Relaxed surfaces of AlTa2Au6 (C2/m)

Miller indices refer to the conventional cell with roughly a = 4.9 Å, b = 8.5 Å, c = 7.3 Å, beta = 97.4°. A slab's termination, or an adsorbate's site, needn't be the most stable one. Unless it was free, the lattice is the bulk crystal's, which may come from another functional.

A (001) slab (2 Al, 12 Au and 4 Ta atoms), relaxed in r2SCAN with the first 6 atoms held:
18
Lattice="4.9273 0 0 2.4636 4.2724 0 0 0 27.1092" pbc="T T F"
Ta 1.18 0 12.204
Au 3.63 1.414 12.373
Au 6.093 2.859 12.373
Al 3.977 0 14.736
Au 1.513 1.364 14.736
Au 3.977 2.909 14.736
Au 2.773 1.386 7.373
Au 5.236 2.887 7.373
Al 0.317 0 7.503
Au 5.291 1.419 9.844
Au 2.827 2.854 9.844
Ta 2.794 0 9.965
Au 4.291 1.412 17.092
Au 1.828 2.86 17.092
Ta 1.817 0 17.317
Ta 0.205 0 19.448
Au 2.589 1.434 19.712
Au 5.052 2.839 19.712

A (20-1) slab (5 Al, 30 Au and 10 Ta atoms), relaxed in r2SCAN:
45
Lattice="8.5812 0 0 4.3268 7.4105 0 0 0 24.926" pbc="T T F"
Au 9.785 3.949 7.401
Au 8.344 6.458 7.401
Au 8.362 1.487 7.596
Au 5.5 6.471 7.596
Ta 2.617 1.502 7.695
Au 5.47 1.514 7.651
Au 4.066 3.96 7.651
Al 6.946 3.988 7.753
Ta 11.092 6.368 7.893
Ta 9.485 5.446 9.847
Al 0.775 0.445 9.955
Au 3.592 0.419 9.973
Au 2.173 2.891 9.973
Au 7.965 3.004 10.093
Au 6.611 5.364 10.093
Au 6.635 0.529 10.17
Ta 5.073 2.912 10.154
Au 3.803 5.463 10.17
Ta 3.531 2.027 12.286
Au 10.536 4.426 12.351
Au 9.135 6.867 12.351
Au 9.214 1.916 12.463
Al 7.757 4.454 12.463
Au 6.301 6.991 12.463
Au 6.38 2.04 12.575
Au 4.979 4.481 12.575
Ta 11.984 6.88 12.64
Au 4.553 0.967 14.756
Au 3.131 3.444 14.756
Au 8.904 3.544 14.833
Au 7.55 5.903 14.833
Ta 10.442 5.995 14.772
Al 1.832 1.052 14.971
Au 7.596 1.078 14.953
Au 4.761 6.016 14.953
Ta 6.03 3.462 15.079
Ta 4.422 2.539 17.033
Al 8.569 4.92 17.173
Ta 12.898 7.405 17.231
Au 2.827 0.01 17.33
Au 1.434 2.436 17.33
Au 11.449 4.947 17.275
Au 10.045 7.393 17.275
Au 7.171 2.449 17.525
Au 5.73 4.958 17.525
